Relaxed surfaces of ReB2 (P63/mmc)

Miller indices refer to the conventional cell with roughly a = 2.9 Å, c = 7.5 Å. A slab's termination, or an adsorbate's site, needn't be the most stable one. Unless it was free, the lattice is the bulk crystal's, which may come from another functional.

A (10-10) slab (12 B and 6 Re atoms), relaxed in RPBE:
18
Lattice="2.9237 0 0 0 7.5195 0 0 0 20.428" pbc="T T F"
Re 1.462 1.88 7.414
B 1.462 4.095 7.41
B 1.462 7.184 7.41
B 0 0.359 8.027
B 0 3.401 8.027
Re 0 5.64 8.093
Re 0 1.88 9.818
B 0 4.109 9.79
B 0 7.17 9.79
B 1.462 0.349 10.638
B 1.462 3.411 10.638
Re 1.462 5.64 10.61
Re 1.462 1.88 12.335
B 1.462 4.119 12.401
B 1.462 7.16 12.401
B 0 0.336 13.018
B 0 3.424 13.018
Re 0 5.64 13.014

A (10-10) slab with C added as an adsorbate (24 B, 1 C and 12 Re atoms), relaxed in RPBE with the first 18 atoms held:
37
Lattice="5.8474 0 0 0 7.5195 0 0 0 20.428" pbc="T T F"
Re 1.462 1.88 6.164
Re 4.386 1.88 6.164
B 1.462 4.095 6.16
B 4.386 4.095 6.16
B 1.462 7.184 6.16
B 4.386 7.184 6.16
B 0 0.359 6.777
B 2.924 0.359 6.777
B 0 3.401 6.777
B 2.924 3.401 6.777
Re 0 5.64 6.843
Re 2.924 5.64 6.843
B 0 4.109 8.54
B 2.924 4.109 8.54
B 0 7.17 8.54
B 2.924 7.17 8.54
Re 0 1.88 8.568
Re 2.924 1.88 8.568
B 1.465 0.346 9.398
B 4.383 0.346 9.398
B 1.465 3.414 9.398
B 4.383 3.414 9.398
Re 1.449 5.64 9.378
Re 4.399 5.64 9.378
Re 1.515 1.88 11.06
Re 4.332 1.88 11.06
B 1.422 4.116 11.168
B 4.425 4.116 11.168
B 1.422 7.163 11.168
B 4.425 7.163 11.168
B 2.924 0.307 11.728
B 2.924 3.453 11.727
Re 2.924 5.639 11.756
Re 0 5.639 11.866
B 0 0.427 12.08
B 0 3.332 12.081
C 0 1.88 12.596

A (10-10) slab with O added as an adsorbate (24 B, 1 O and 12 Re atoms), relaxed in RPBE with the first 18 atoms held:
37
Lattice="5.8474 0 0 0 7.5195 0 0 0 20.428" pbc="T T F"
Re 1.462 1.88 6.164
Re 4.386 1.88 6.164
B 1.462 4.095 6.16
B 4.386 4.095 6.16
B 1.462 7.184 6.16
B 4.386 7.184 6.16
B 0 0.359 6.777
B 2.924 0.359 6.777
B 0 3.401 6.777
B 2.924 3.401 6.777
Re 0 5.64 6.843
Re 2.924 5.64 6.843
B 0 4.109 8.54
B 2.924 4.109 8.54
B 0 7.17 8.54
B 2.924 7.17 8.54
Re 0 1.88 8.568
Re 2.924 1.88 8.568
B 1.458 0.354 9.389
B 4.39 0.354 9.389
B 1.458 3.408 9.382
B 4.389 3.408 9.382
Re 1.458 5.641 9.355
Re 4.389 5.641 9.355
Re 1.477 1.879 11.09
Re 4.37 1.879 11.09
B 1.452 4.134 11.148
B 4.395 4.134 11.147
B 1.444 7.153 11.067
B 4.404 7.153 11.067
B 0 3.392 11.72
B 2.924 3.433 11.749
Re 2.924 5.651 11.733
B 2.924 0.309 11.755
Re 0 5.656 11.862
B 0 0.365 12.054
O 0 7.148 13.24

A (10-10) slab with O added as an adsorbate (24 B, 1 O and 12 Re atoms), relaxed in RPBE with the first 18 atoms held:
37
Lattice="5.8474 0 0 0 7.5195 0 0 0 20.428" pbc="T T F"
Re 1.462 1.88 6.164
Re 4.386 1.88 6.164
B 1.462 4.095 6.16
B 4.386 4.095 6.16
B 1.462 7.184 6.16
B 4.386 7.184 6.16
B 0 0.359 6.777
B 2.924 0.359 6.777
B 0 3.401 6.777
B 2.924 3.401 6.777
Re 0 5.64 6.843
Re 2.924 5.64 6.843
B 0 4.109 8.54
B 2.924 4.109 8.54
B 0 7.17 8.54
B 2.924 7.17 8.54
Re 0 1.88 8.568
Re 2.924 1.88 8.568
Re 1.462 5.64 9.345
Re 4.386 5.64 9.346
B 1.462 0.351 9.38
B 4.386 0.351 9.37
B 1.462 3.409 9.38
B 4.386 3.409 9.37
Re 1.462 1.88 11.066
Re 4.386 1.88 11.088
B 4.386 4.113 11.069
B 4.386 7.167 11.069
B 1.462 4.143 11.171
B 1.462 7.137 11.171
B 2.925 0.366 11.743
B 5.846 0.366 11.743
B 2.925 3.394 11.743
B 5.846 3.394 11.743
Re 2.969 5.64 11.896
Re 5.802 5.64 11.896
O 4.386 5.64 13.264

A (10-10) slab with O added as an adsorbate (24 B, 1 O and 12 Re atoms), relaxed in RPBE with the first 18 atoms held:
37
Lattice="5.8474 0 0 0 7.5195 0 0 0 20.428" pbc="T T F"
Re 1.462 1.88 6.164
Re 4.386 1.88 6.164
B 1.462 4.095 6.16
B 4.386 4.095 6.16
B 1.462 7.184 6.16
B 4.386 7.184 6.16
B 0 0.359 6.777
B 2.924 0.359 6.777
B 0 3.401 6.777
B 2.924 3.401 6.777
Re 0 5.64 6.843
Re 2.924 5.64 6.843
B 0 4.109 8.54
B 2.924 4.109 8.54
B 0 7.17 8.54
B 2.924 7.17 8.54
Re 0 1.88 8.568
Re 2.924 1.88 8.568
B 1.461 0.351 9.377
B 4.386 0.351 9.377
B 1.461 3.409 9.377
B 4.386 3.409 9.377
Re 1.459 5.64 9.353
Re 4.388 5.64 9.353
Re 1.481 1.88 11.079
Re 4.366 1.88 11.079
B 1.476 4.143 11.136
B 4.372 4.143 11.136
B 1.476 7.137 11.136
B 4.372 7.137 11.136
B 0 0.392 11.625
B 0 3.368 11.625
B 2.924 0.321 11.811
B 2.924 3.438 11.811
Re 2.924 5.64 11.777
Re 0 5.64 12.016
O 0 5.64 13.745
